Relaxed structures: P63/mmc Ru2B3(10-12) on R-3m Bi(01-12)

3 cells of Ru2B3(10-12) on 6 of Bi(01-12), with [1-210] along [2-1-10]; the film is strained by +4.8% and +3.7% in the plane and −2.9% along its normal. The learned potential PET-MAD placed the film on the substrate, for up to three pairs of terminations. DFT then relaxed up to 6 Å on each side of the interface, with the rest of the substrate held and the rest of the film rigid, and the same atoms of each slab alone.

The interface (90 B, 48 Bi and 60 Ru atoms), relaxed in r2SCAN+rVV10:
198
Lattice="9.0474 0 0 0 14.3748 0 0 0 35.84" pbc="T T F"
Bi 2.253 0.256 6.938
Bi 6.777 0.256 6.938
Bi 4.514 3.027 6.875
Bi 9.038 3.027 6.875
Bi 2.253 5.047 6.938
Bi 6.777 5.047 6.938
Bi 4.514 7.819 6.875
Bi 9.038 7.819 6.875
Bi 2.253 9.839 6.938
Bi 6.777 9.839 6.938
Bi 4.514 12.61 6.875
Bi 9.038 12.61 6.875
Bi 2.254 0.551 9.989
Bi 6.778 0.551 9.989
Bi 4.516 2.61 9.951
Bi 9.04 2.61 9.951
Bi 2.254 5.342 9.989
Bi 6.778 5.342 9.989
Bi 4.516 7.401 9.951
Bi 9.04 7.401 9.951
Bi 2.254 10.134 9.989
Bi 6.778 10.134 9.989
Bi 4.516 12.193 9.951
Bi 9.04 12.193 9.951
Bi 4.526 7.719 13.067
Bi 9.044 12.509 13.141
Bi 2.25 0.161 13.207
Bi 6.797 0.167 13.209
Bi -0.001 2.992 13.187
Bi 4.519 2.972 13.241
Bi -0.001 7.78 13.235
Bi 2.272 9.784 13.183
Bi 6.773 9.789 13.179
Bi 4.527 12.528 13.2
Bi 2.274 4.988 13.256
Bi 6.768 4.984 13.258
Bi 3.014 8.766 16.227
Bi 6.177 8.759 16.231
Bi 1.602 1.075 16.328
Bi 7.608 1.069 16.323
Bi 4.599 12.186 16.576
Bi 1.576 11.921 16.665
Bi 7.622 11.918 16.661
Bi 2.936 5.679 16.794
Bi 6.267 5.67 16.789
Bi 0.074 7.663 16.909
Bi 0.071 3.711 17.071
Bi 4.602 2.335 17.546
Ru 1.567 9.705 18.425
Ru 7.631 9.703 18.422
Ru 4.598 9.796 18.364
Ru 1.569 13.872 18.646
Ru 7.63 13.87 18.646
Ru 4.599 13.916 18.682
B 0.074 1.094 18.913
B 3 1.066 18.939
B 6.201 1.065 18.939
B 0.075 5.233 19.195
B 3.093 5.188 19.156
B 6.103 5.188 19.154
Ru 1.597 6.817 19.341
Ru 7.6 6.816 19.341
B 3.112 8.635 19.342
B 6.085 8.635 19.341
B 1.582 11.745 19.345
B 7.617 11.744 19.345
B 4.599 11.777 19.312
Ru 4.597 6.803 19.362
B 0.075 8.666 19.463
B 0.076 12.767 19.809
B 3.095 12.786 19.8
B 6.104 12.785 19.8
Ru 0.075 3.116 19.865
Ru 3.085 3.095 19.891
Ru 6.113 3.095 19.891
B 1.595 4.714 20.031
B 4.599 4.718 20.032
B 7.602 4.715 20.031
B 4.599 8.898 20.317
B 1.607 8.903 20.39
B 7.591 8.903 20.389
Ru 0.075 10.712 20.649
Ru 3.101 10.722 20.634
Ru 6.098 10.721 20.634
Ru 0.076 0.413 20.914
Ru 3.08 0.408 20.922
Ru 6.119 0.408 20.922
B 1.58 2.102 21.107
B 4.6 2.094 21.122
B 7.618 2.102 21.107
B 1.586 6.183 21.358
B 4.599 6.182 21.353
B 7.612 6.183 21.358
Ru 0.076 7.897 21.596
Ru 3.102 7.899 21.596
Ru 6.097 7.899 21.595
B 0.076 12.705 21.655
B 3.094 12.7 21.651
B 6.105 12.699 21.651
Ru 1.582 4.127 22.147
Ru 7.615 4.128 22.147
B 1.581 13.744 22.114
B 4.6 13.742 22.108
B 7.619 13.744 22.114
Ru 4.598 4.126 22.154
B 0.075 5.796 22.371
B 3.094 5.796 22.37
B 6.104 5.795 22.37
B 0.076 9.991 22.689
B 3.094 9.976 22.666
B 6.105 9.976 22.666
Ru 1.586 11.661 22.897
Ru 4.6 11.659 22.896
Ru 7.614 11.661 22.897
Ru 1.582 1.377 23.136
Ru 4.6 1.377 23.138
Ru 7.617 1.377 23.136
B 0.074 3.082 23.375
B 3.09 3.082 23.375
B 6.106 3.082 23.375
B 0.077 7.206 23.639
B 3.093 7.206 23.639
B 6.109 7.206 23.639
Ru 1.584 8.894 23.88
Ru 4.6 8.894 23.88
Ru 7.615 8.894 23.88
B 1.585 13.659 23.919
B 4.601 13.659 23.919
B 7.617 13.659 23.919
B 0.077 0.353 24.373
B 3.093 0.353 24.373
B 6.109 0.353 24.373
Ru 0.074 5.106 24.4
Ru 3.09 5.106 24.4
Ru 6.105 5.106 24.4
B 1.585 6.795 24.632
B 4.6 6.795 24.632
B 7.616 6.795 24.632
B 1.586 10.935 24.923
B 4.602 10.935 24.923
B 7.617 10.935 24.923
Ru 0.076 12.636 25.169
Ru 3.092 12.636 25.169
Ru 6.108 12.636 25.169
Ru 0.075 2.356 25.384
Ru 3.091 2.356 25.384
Ru 6.107 2.356 25.384
B 1.584 4.057 25.678
B 4.6 4.057 25.678
B 7.615 4.057 25.678
B 1.587 8.202 25.896
B 4.602 8.202 25.896
B 7.618 8.202 25.896
Ru 0.076 9.868 26.118
Ru 3.092 9.868 26.118
Ru 6.107 9.868 26.118
B 0.077 0.264 26.197
B 3.093 0.264 26.197
B 6.109 0.264 26.197
Ru 1.583 6.097 26.647
Ru 4.599 6.097 26.647
Ru 7.615 6.097 26.647
B 1.585 1.336 26.662
B 4.601 1.336 26.662
B 7.616 1.336 26.662
B 0.078 7.802 26.876
B 3.094 7.802 26.876
B 6.11 7.802 26.876
B 0.077 12.04 27.344
B 3.092 12.04 27.344
B 6.108 12.04 27.344
Ru 1.584 13.675 27.427
Ru 4.6 13.675 27.427
Ru 7.616 13.675 27.427
Ru 1.588 3.429 27.669
Ru 4.604 3.429 27.669
Ru 7.619 3.429 27.669
B 0.08 5.055 27.928
B 3.095 5.055 27.928
B 6.111 5.055 27.928
B 0.079 9.23 28.311
B 3.094 9.23 28.311
B 6.11 9.23 28.311
Ru 1.584 10.763 28.267
Ru 4.6 10.763 28.267
Ru 7.615 10.763 28.267
B 1.586 1.331 28.488
B 4.602 1.331 28.488
B 7.618 1.331 28.488
B 0.08 2.031 28.605
B 3.096 2.031 28.605
B 6.112 2.031 28.605
Ru 0.078 7.143 28.796
Ru 3.094 7.143 28.796
Ru 6.109 7.143 28.796
B 1.587 8.616 28.967
B 4.602 8.616 28.967
B 7.618 8.616 28.967

The strained slab of P63/mmc Ru2B3(10-12) alone (90 B and 60 Ru atoms), relaxed in r2SCAN+rVV10:
150
Lattice="9.0474 0 0 0 14.3748 0 0 0 24" pbc="T T F"
Ru 1.576 9.879 6.789
Ru 4.6 9.865 6.786
Ru 7.624 9.879 6.789
B 0.076 1.161 6.98
Ru 1.509 13.852 7.041
Ru 7.692 13.851 7.041
Ru 4.6 13.766 7.052
B 0.076 5.221 7.449
B 3.093 5.22 7.453
B 6.107 5.22 7.453
B 0.076 8.624 7.519
B 3.088 8.59 7.479
B 6.112 8.589 7.478
B 4.6 11.794 7.547
B 1.69 1.534 7.567
B 7.51 1.533 7.567
Ru 1.595 6.739 7.638
Ru 7.604 6.739 7.638
Ru 4.6 6.769 7.628
B 1.601 11.761 7.62
B 7.599 11.76 7.62
B 3.081 12.758 8.025
B 6.119 12.758 8.024
B 4.6 4.668 8.143
B 0.076 12.738 8.056
Ru 0.076 3.062 8.151
Ru 3.026 3.112 8.159
Ru 6.173 3.112 8.159
B 1.58 4.704 8.237
B 7.619 4.704 8.238
B 1.593 8.83 8.533
B 4.6 8.847 8.542
B 7.606 8.83 8.533
Ru 0.076 10.749 8.939
Ru 3.1 10.735 8.922
Ru 6.101 10.735 8.922
Ru 3.117 0.357 9.115
Ru 6.083 0.357 9.115
Ru 0.076 0.373 9.194
B 4.6 2.109 9.309
B 1.607 2.079 9.403
B 7.592 2.079 9.403
B 1.583 6.192 9.613
B 4.599 6.185 9.596
B 7.616 6.192 9.613
Ru 0.076 7.896 9.836
Ru 3.093 7.894 9.839
Ru 6.107 7.894 9.839
B 0.077 12.685 9.935
B 3.103 12.678 9.899
B 6.097 12.678 9.899
Ru 1.579 4.127 10.407
Ru 4.599 4.129 10.401
Ru 7.618 4.127 10.407
B 1.61 13.74 10.373
B 4.6 13.73 10.367
B 7.59 13.74 10.373
B 0.076 5.799 10.626
B 3.097 5.791 10.619
B 6.101 5.791 10.619
B 0.076 9.94 10.912
B 3.094 9.925 10.903
B 6.106 9.925 10.903
Ru 4.6 11.653 11.15
Ru 1.592 11.656 11.153
Ru 7.609 11.656 11.153
Ru 1.596 1.367 11.395
Ru 4.6 1.368 11.371
Ru 7.605 1.367 11.395
B 0.075 3.075 11.627
B 3.091 3.075 11.627
B 6.106 3.075 11.627
B 0.077 7.2 11.89
B 3.093 7.2 11.89
B 6.109 7.2 11.89
Ru 1.584 8.887 12.132
Ru 4.6 8.887 12.132
Ru 7.616 8.887 12.132
B 1.585 13.652 12.171
B 4.601 13.652 12.171
B 7.617 13.652 12.171
B 0.078 0.346 12.624
B 3.093 0.346 12.624
B 6.109 0.346 12.624
Ru 0.074 5.1 12.651
Ru 3.09 5.1 12.651
Ru 6.106 5.1 12.651
B 1.585 6.788 12.883
B 4.601 6.788 12.883
B 7.616 6.788 12.883
B 1.586 10.929 13.175
B 4.602 10.929 13.175
B 7.618 10.929 13.175
Ru 0.077 12.63 13.421
Ru 3.092 12.63 13.421
Ru 6.108 12.63 13.421
Ru 0.076 2.35 13.636
Ru 3.091 2.35 13.636
Ru 6.107 2.35 13.636
B 1.584 4.05 13.93
B 4.6 4.05 13.93
B 7.616 4.05 13.93
B 1.587 8.196 14.148
B 4.603 8.196 14.148
B 7.618 8.196 14.148
B 0.078 0.257 14.448
B 3.093 0.257 14.448
B 6.109 0.257 14.448
Ru 0.076 9.861 14.37
Ru 3.092 9.861 14.37
Ru 6.108 9.861 14.37
B 1.585 1.329 14.914
B 4.601 1.329 14.914
B 7.617 1.329 14.914
Ru 1.584 6.09 14.899
Ru 4.6 6.09 14.899
Ru 7.615 6.09 14.899
B 0.079 7.796 15.128
B 3.094 7.796 15.128
B 6.11 7.796 15.128
B 0.077 12.034 15.596
B 3.093 12.034 15.596
B 6.109 12.034 15.596
Ru 1.584 13.668 15.679
Ru 4.6 13.668 15.679
Ru 7.616 13.668 15.679
Ru 1.588 3.422 15.921
Ru 4.604 3.422 15.921
Ru 7.62 3.422 15.921
B 0.08 5.049 16.18
B 3.096 5.049 16.18
B 6.111 5.049 16.18
Ru 1.584 10.756 16.519
Ru 4.6 10.756 16.519
Ru 7.616 10.756 16.519
B 0.079 9.223 16.562
B 3.095 9.223 16.562
B 6.11 9.223 16.562
B 1.587 1.324 16.739
B 4.602 1.324 16.739
B 7.618 1.324 16.739
B 0.08 2.025 16.857
B 3.096 2.025 16.857
B 6.112 2.025 16.857
Ru 0.078 7.137 17.047
Ru 3.094 7.137 17.047
Ru 6.11 7.137 17.047
B 1.587 8.61 17.219
B 4.603 8.61 17.219
B 7.618 8.61 17.219

The interface (90 B, 48 Bi and 60 Ru atoms), relaxed in r2SCAN+rVV10:
198
Lattice="9.0474 0 0 0 14.3748 0 0 0 35.84" pbc="T T F"
Bi 4.514 3.027 7.016
Bi 9.038 3.027 7.016
Bi 4.514 7.819 7.016
Bi 9.038 7.819 7.016
Bi 4.514 12.61 7.016
Bi 9.038 12.61 7.016
Bi 2.253 0.256 7.079
Bi 6.777 0.256 7.079
Bi 2.253 5.047 7.079
Bi 6.777 5.047 7.079
Bi 2.253 9.839 7.079
Bi 6.777 9.839 7.079
Bi 2.254 0.551 10.13
Bi 6.778 0.551 10.13
Bi 4.516 2.61 10.092
Bi 9.04 2.61 10.092
Bi 2.254 5.342 10.13
Bi 6.778 5.342 10.13
Bi 4.516 7.401 10.092
Bi 9.04 7.401 10.092
Bi 2.254 10.134 10.13
Bi 6.778 10.134 10.13
Bi 4.516 12.193 10.092
Bi 9.04 12.193 10.092
Bi 9.022 7.707 13.167
Bi 4.493 7.78 13.249
Bi 9.028 3.166 13.268
Bi 6.791 9.805 13.319
Bi 2.204 9.851 13.322
Bi 2.231 0.294 13.39
Bi 6.77 0.306 13.398
Bi 4.509 3.023 13.431
Bi 4.497 12.624 13.401
Bi 9.023 12.609 13.354
Bi 2.326 5.133 13.509
Bi 6.681 5.126 13.514
Bi 9 1.185 15.649
Bi 0.006 9.788 15.845
Bi 4.485 10.684 16.218
Bi 2.416 7.615 16.325
Bi 5.905 7.634 16.485
Bi 8.808 6.138 16.648
Bi 4.452 0.618 16.749
Bi 7.234 3.437 17.153
Bi 1.568 3.596 17.188
Bi 4.432 4.74 17.244
Bi 1.699 12.752 17.291
Bi 7.22 12.766 17.303
B 1.452 9.081 18.36
B 4.473 9.08 18.41
B 7.481 9.086 18.411
Ru 8.981 10.629 18.523
Ru 2.933 10.588 18.566
Ru 6.019 10.598 18.588
B 2.973 1.201 18.658
B 5.939 1.184 18.67
B 8.983 1.199 18.867
B 1.457 1.935 18.917
B 7.457 1.925 18.944
B 4.456 2.009 18.916
Ru 1.443 6.958 18.979
Ru 4.47 6.954 18.993
Ru 7.481 6.979 19.011
B 2.96 8.513 19.235
B 8.998 8.524 19.206
B 5.97 8.529 19.27
B 8.983 12.658 19.504
B 2.972 12.627 19.553
B 5.947 12.633 19.562
Ru 1.472 14.245 19.764
Ru 7.444 14.247 19.772
Ru 4.457 14.299 19.797
Ru 1.445 4.072 19.962
Ru 4.458 4.084 19.957
Ru 7.47 4.069 19.958
B 8.98 5.744 20.121
B 2.924 5.765 20.132
B 5.989 5.766 20.142
B 8.986 9.905 20.534
B 2.959 9.905 20.556
B 5.961 9.912 20.574
B 1.447 2.01 20.735
B 4.457 2.011 20.737
B 7.466 2.013 20.747
Ru 1.444 11.584 20.771
Ru 4.457 11.601 20.78
Ru 7.481 11.586 20.777
B 2.953 3.08 21.18
B 5.962 3.081 21.181
B 8.981 3.082 21.185
Ru 2.95 7.818 21.29
Ru 5.96 7.821 21.305
Ru 8.988 7.826 21.282
B 1.442 9.481 21.517
B 4.456 9.499 21.532
B 7.481 9.482 21.522
B 1.446 13.623 21.782
B 4.457 13.63 21.789
B 7.471 13.624 21.789
Ru 2.95 0.971 22.007
Ru 5.964 0.971 22.009
Ru 8.982 0.964 21.992
Ru 2.95 5.068 22.233
Ru 5.968 5.067 22.233
Ru 8.981 5.067 22.229
B 1.44 6.746 22.465
B 4.454 6.739 22.47
B 7.478 6.747 22.463
B 1.442 10.903 22.784
B 4.458 10.905 22.792
B 7.477 10.904 22.787
B 2.95 2.98 23.021
B 5.967 2.98 23.022
B 8.982 2.977 23.021
Ru 2.947 12.588 23.01
Ru 5.97 12.587 23.01
Ru 8.984 12.589 23.012
B 1.444 4.037 23.484
B 4.46 4.037 23.484
B 7.475 4.037 23.484
Ru 1.44 8.805 23.531
Ru 4.456 8.805 23.531
Ru 7.472 8.805 23.531
B 2.951 10.489 23.77
B 5.967 10.489 23.77
B 8.983 10.489 23.77
B 2.952 0.24 24.037
B 5.968 0.24 24.037
B 8.983 0.24 24.037
Ru 1.443 1.953 24.274
Ru 4.459 1.953 24.274
Ru 7.474 1.953 24.274
Ru 1.442 6.045 24.503
Ru 4.457 6.045 24.503
Ru 7.473 6.045 24.503
B 2.95 7.754 24.763
B 5.966 7.754 24.763
B 8.982 7.754 24.763
B 2.952 11.898 25.041
B 5.968 11.898 25.041
B 8.983 11.898 25.041
B 1.442 3.962 25.304
B 4.458 3.962 25.304
B 7.474 3.962 25.304
Ru 1.443 13.572 25.263
Ru 4.459 13.572 25.263
Ru 7.474 13.572 25.263
B 2.95 5.005 25.755
B 5.966 5.005 25.755
B 8.982 5.005 25.755
Ru 2.948 9.769 25.823
Ru 5.964 9.769 25.823
Ru 8.979 9.769 25.823
B 1.444 11.522 26.059
B 4.459 11.522 26.059
B 7.475 11.522 26.059
B 1.445 1.199 26.287
B 4.461 1.199 26.287
B 7.476 1.199 26.287
Ru 2.95 2.927 26.493
Ru 5.966 2.927 26.493
Ru 8.982 2.927 26.493
Ru 2.949 6.946 26.742
Ru 5.965 6.946 26.742
Ru 8.981 6.946 26.742
B 1.443 8.781 27.088
B 4.459 8.781 27.088
B 7.474 8.781 27.088
B 1.445 13.063 27.526
B 4.46 13.063 27.526
B 7.476 13.063 27.526
Ru 2.952 0.277 27.565
Ru 5.968 0.277 27.565
Ru 8.984 0.277 27.565
B 2.948 4.916 27.624
B 5.964 4.916 27.624
B 8.98 4.916 27.624
Ru 1.442 10.928 28.02
Ru 4.458 10.928 28.02
Ru 7.474 10.928 28.02
B 1.439 5.887 28.075
B 4.455 5.887 28.075
B 7.47 5.887 28.075
B 2.951 9.117 28.184
B 5.967 9.117 28.184
B 8.983 9.117 28.184
B 2.951 12.481 28.201
B 5.967 12.481 28.201
B 8.983 12.481 28.201
B 2.943 2.167 28.526
B 5.958 2.167 28.526
B 8.974 2.167 28.526
Ru 1.442 3.775 28.666
Ru 4.457 3.775 28.666
Ru 7.473 3.775 28.666
Ru 1.442 7.832 28.855
Ru 4.457 7.832 28.855
Ru 7.473 7.832 28.855

The strained slab of P63/mmc Ru2B3(10-12) alone (90 B and 60 Ru atoms), relaxed in r2SCAN+rVV10:
150
Lattice="9.0474 0 0 0 14.3748 0 0 0 24" pbc="T T F"
B 1.428 9.103 6.772
B 4.443 9.105 6.762
B 7.46 9.105 6.762
Ru 2.942 10.58 6.966
Ru 5.952 10.583 6.968
Ru 8.962 10.579 6.966
B 5.952 2.816 7.13
B 2.967 1.364 7.163
B 8.937 1.365 7.164
B 1.428 2.006 7.275
B 4.478 2.062 7.257
B 7.426 2.063 7.256
B 5.952 8.514 7.448
Ru 1.428 6.978 7.486
Ru 4.442 6.977 7.463
Ru 7.461 6.977 7.463
B 2.936 8.518 7.478
B 8.967 8.518 7.478
B 2.941 12.728 7.881
B 8.963 12.728 7.881
B 5.952 12.77 7.871
Ru 1.429 14.299 8.116
Ru 4.423 14.273 8.128
Ru 7.481 14.273 8.128
Ru 4.467 4.05 8.337
Ru 7.438 4.05 8.336
Ru 1.429 4.07 8.341
B 2.942 5.679 8.422
B 8.961 5.679 8.422
B 5.952 5.759 8.449
B 2.938 9.948 8.887
B 5.952 9.934 8.881
B 8.966 9.948 8.887
B 1.429 2.016 9.105
B 4.445 1.97 9.092
B 7.46 1.97 9.091
Ru 1.428 11.642 9.122
Ru 4.457 11.629 9.124
Ru 7.447 11.629 9.124
B 2.943 3.073 9.551
B 5.952 3.069 9.59
B 8.961 3.073 9.551
Ru 2.933 7.872 9.64
Ru 5.951 7.867 9.636
Ru 8.969 7.872 9.64
B 1.428 9.537 9.87
B 4.442 9.522 9.87
B 7.46 9.522 9.87
B 1.429 13.664 10.109
B 4.436 13.66 10.099
B 7.47 13.66 10.098
Ru 2.928 0.984 10.373
Ru 5.953 0.985 10.364
Ru 8.977 0.984 10.373
Ru 2.951 5.086 10.581
Ru 5.952 5.09 10.597
Ru 8.953 5.086 10.581
B 1.428 6.748 10.811
B 4.442 6.766 10.814
B 7.46 6.766 10.814
B 1.429 10.931 11.132
B 4.446 10.926 11.13
B 7.459 10.926 11.13
B 2.938 3.006 11.375
B 5.953 3.002 11.396
B 8.968 3.006 11.375
Ru 2.939 12.607 11.361
Ru 5.953 12.605 11.361
Ru 8.966 12.607 11.361
B 1.429 4.058 11.837
B 4.445 4.058 11.837
B 7.461 4.058 11.837
Ru 1.426 8.826 11.883
Ru 4.442 8.826 11.883
Ru 7.457 8.826 11.883
B 2.937 10.509 12.123
B 5.953 10.509 12.123
B 8.969 10.509 12.123
B 2.938 0.26 12.39
B 5.954 0.26 12.39
B 8.969 0.26 12.39
Ru 1.429 1.974 12.627
Ru 4.444 1.974 12.627
Ru 7.46 1.974 12.627
Ru 1.427 6.065 12.855
Ru 4.443 6.065 12.855
Ru 7.459 6.065 12.855
B 2.936 7.774 13.116
B 5.952 7.774 13.116
B 8.968 7.774 13.116
B 2.938 11.918 13.393
B 5.953 11.918 13.393
B 8.969 11.918 13.393
Ru 1.429 13.592 13.616
Ru 4.444 13.592 13.616
Ru 7.46 13.592 13.616
B 1.428 3.982 13.657
B 4.444 3.982 13.657
B 7.46 3.982 13.657
B 2.936 5.026 14.108
B 5.952 5.026 14.108
B 8.967 5.026 14.108
Ru 2.934 9.79 14.176
Ru 5.949 9.79 14.176
Ru 8.965 9.79 14.176
B 1.429 11.542 14.411
B 4.445 11.542 14.411
B 7.461 11.542 14.411
B 1.431 1.219 14.64
B 4.447 1.219 14.64
B 7.462 1.219 14.64
Ru 2.936 2.948 14.846
Ru 5.952 2.948 14.846
Ru 8.968 2.948 14.846
Ru 2.935 6.967 15.095
Ru 5.951 6.967 15.095
Ru 8.967 6.967 15.095
B 1.429 8.802 15.44
B 4.444 8.802 15.44
B 7.46 8.802 15.44
Ru 2.938 0.298 15.918
Ru 5.954 0.298 15.918
Ru 8.97 0.298 15.918
B 1.431 13.084 15.879
B 4.446 13.084 15.879
B 7.462 13.084 15.879
B 2.934 4.936 15.977
B 5.95 4.936 15.977
B 8.966 4.936 15.977
B 1.425 5.908 16.428
B 4.44 5.908 16.428
B 7.456 5.908 16.428
Ru 1.428 10.949 16.372
Ru 4.444 10.949 16.372
Ru 7.459 10.949 16.372
B 2.937 9.138 16.537
B 5.953 9.138 16.537
B 8.969 9.138 16.537
B 2.937 12.502 16.554
B 5.953 12.502 16.554
B 8.968 12.502 16.554
B 2.929 2.188 16.878
B 5.944 2.188 16.878
B 8.96 2.188 16.878
Ru 1.427 3.796 17.019
Ru 4.443 3.796 17.019
Ru 7.459 3.796 17.019
Ru 1.427 7.853 17.208
Ru 4.443 7.853 17.208
Ru 7.459 7.853 17.208

The interface (90 B, 48 Bi and 60 Ru atoms), relaxed in r2SCAN+rVV10:
198
Lattice="9.0474 0 0 0 14.3748 0 0 0 35.84" pbc="T T F"
Bi 2.253 0.256 6.815
Bi 6.777 0.256 6.815
Bi 4.514 3.027 6.752
Bi 9.038 3.027 6.752
Bi 2.253 5.047 6.815
Bi 6.777 5.047 6.815
Bi 4.514 7.819 6.752
Bi 9.038 7.819 6.752
Bi 2.253 9.839 6.815
Bi 6.777 9.839 6.815
Bi 4.514 12.61 6.752
Bi 9.038 12.61 6.752
Bi 4.516 2.61 9.828
Bi 9.04 2.61 9.828
Bi 4.516 7.401 9.828
Bi 9.04 7.401 9.828
Bi 4.516 12.193 9.828
Bi 9.04 12.193 9.828
Bi 2.254 0.551 9.865
Bi 6.778 0.551 9.865
Bi 2.254 5.342 9.865
Bi 6.778 5.342 9.865
Bi 2.254 10.134 9.865
Bi 6.778 10.134 9.865
Bi 6.783 4.927 13.011
Bi 2.264 0.171 13.101
Bi 0.02 2.944 13.065
Bi 4.501 2.943 13.064
Bi 2.261 4.988 13.083
Bi 4.55 7.806 13.088
Bi 9.021 7.806 13.088
Bi 6.785 9.86 13.135
Bi 6.788 0.246 13.17
Bi 2.263 9.809 13.165
Bi 0.016 12.518 13.151
Bi 4.513 12.519 13.158
Bi 6.805 13.001 15.845
Bi 2.285 0.895 16.087
Bi 0.275 6.962 16.254
Bi 4.282 6.961 16.264
Bi 6.804 5.174 16.373
Bi 0.518 11.622 16.373
Bi 4.05 11.617 16.376
Bi 2.278 4.62 16.45
Bi 5.095 1.889 17.078
Bi 8.524 1.89 17.076
Bi 6.808 8.616 17.814
Bi 2.277 9.115 17.799
Ru 2.285 13.281 18.171
Ru 5.269 13.393 18.276
Ru 8.348 13.393 18.275
B 0.875 0.536 18.56
B 3.695 0.536 18.56
B 6.809 0.581 18.559
B 6.809 4.752 18.809
B 0.777 4.794 18.86
B 3.794 4.793 18.862
Ru 2.285 6.282 18.983
Ru 5.334 6.327 18.953
Ru 8.284 6.328 18.954
B 5.292 11.365 19.098
B 8.326 11.364 19.096
B 2.285 11.318 19.18
B 0.79 12.294 19.427
B 3.78 12.294 19.427
B 6.809 12.288 19.381
Ru 0.772 2.63 19.497
Ru 3.798 2.631 19.497
Ru 6.809 2.609 19.498
B 5.308 4.25 19.643
B 8.31 4.25 19.643
B 2.285 4.216 19.677
B 5.296 8.403 19.948
B 8.322 8.403 19.947
B 2.285 8.34 20.082
Ru 0.764 10.173 20.197
Ru 3.807 10.173 20.197
Ru 6.809 10.168 20.171
Ru 0.807 14.287 20.531
Ru 3.764 14.287 20.532
Ru 6.809 14.289 20.524
B 2.285 1.645 20.724
B 5.296 1.616 20.733
B 8.322 1.616 20.733
B 2.285 5.72 20.99
B 5.299 5.71 20.973
B 8.319 5.71 20.973
Ru 0.755 7.431 21.219
Ru 3.816 7.432 21.219
Ru 6.809 7.423 21.216
B 6.809 12.196 21.248
B 0.775 12.186 21.276
B 3.796 12.186 21.277
B 2.285 13.246 21.735
B 5.3 13.246 21.716
B 8.319 13.246 21.716
Ru 2.285 3.64 21.772
Ru 5.305 3.638 21.762
Ru 8.312 3.638 21.762
B 0.77 5.317 21.987
B 3.799 5.318 21.987
B 6.809 5.311 21.982
B 6.809 9.454 22.249
B 0.769 9.469 22.254
B 3.801 9.469 22.254
Ru 5.306 11.149 22.488
Ru 8.313 11.149 22.488
Ru 2.286 11.15 22.497
Ru 5.302 0.885 22.743
Ru 8.316 0.885 22.743
Ru 2.286 0.889 22.751
B 0.774 2.607 22.975
B 3.796 2.607 22.975
B 6.809 2.606 22.974
B 0.775 6.721 23.259
B 3.796 6.721 23.259
B 6.809 6.723 23.255
Ru 2.285 8.408 23.489
Ru 5.301 8.408 23.489
Ru 8.317 8.408 23.489
B 2.287 13.174 23.528
B 5.302 13.174 23.528
B 8.318 13.174 23.528
Ru 0.775 4.619 24.017
Ru 3.791 4.619 24.017
Ru 6.807 4.619 24.017
B 0.779 14.226 23.97
B 3.795 14.226 23.97
B 6.81 14.226 23.97
B 2.286 6.303 24.256
B 5.302 6.303 24.256
B 8.318 6.303 24.256
B 2.287 10.419 24.517
B 5.303 10.419 24.517
B 8.319 10.419 24.517
Ru 0.778 12.146 24.752
Ru 3.794 12.146 24.752
Ru 6.809 12.146 24.752
Ru 0.777 1.879 24.994
Ru 3.793 1.879 24.994
Ru 6.808 1.879 24.994
B 2.285 3.572 25.296
B 5.3 3.572 25.296
B 8.316 3.572 25.296
B 2.288 7.713 25.525
B 5.303 7.713 25.525
B 8.319 7.713 25.525
Ru 0.778 9.389 25.743
Ru 3.794 9.389 25.743
Ru 6.81 9.389 25.743
B 0.778 14.17 25.782
B 3.793 14.17 25.782
B 6.809 14.17 25.782
B 2.285 0.854 26.232
B 5.301 0.854 26.232
B 8.316 0.854 26.232
Ru 2.284 5.585 26.29
Ru 5.299 5.585 26.29
Ru 8.315 5.585 26.29
B 0.778 7.328 26.512
B 3.794 7.328 26.512
B 6.81 7.328 26.512
B 0.78 11.394 26.765
B 3.795 11.394 26.765
B 6.811 11.394 26.765
Ru 2.285 13.132 26.954
Ru 5.301 13.132 26.954
Ru 8.316 13.132 26.954
Ru 2.284 2.862 27.329
Ru 5.3 2.862 27.329
Ru 8.316 2.862 27.329
B 0.778 4.591 27.596
B 3.794 4.591 27.596
B 6.81 4.591 27.596
B 0.78 8.86 28.028
B 3.796 8.86 28.028
B 6.812 8.86 28.028
Ru 2.287 10.457 28.037
Ru 5.303 10.457 28.037
Ru 8.318 10.457 28.037
B 2.283 0.777 28.13
B 5.299 0.777 28.13
B 8.314 0.777 28.13
B 0.776 1.647 28.354
B 3.792 1.647 28.354
B 6.808 1.647 28.354
Ru 0.779 6.725 28.424
Ru 3.794 6.725 28.424
Ru 6.81 6.725 28.424
B 2.288 8.183 28.619
B 5.303 8.183 28.619
B 8.319 8.183 28.619
B 2.268 12.346 28.978
B 5.283 12.346 28.978
B 8.299 12.346 28.978
Ru 0.777 13.984 29.092
Ru 3.793 13.984 29.092
Ru 6.808 13.984 29.092
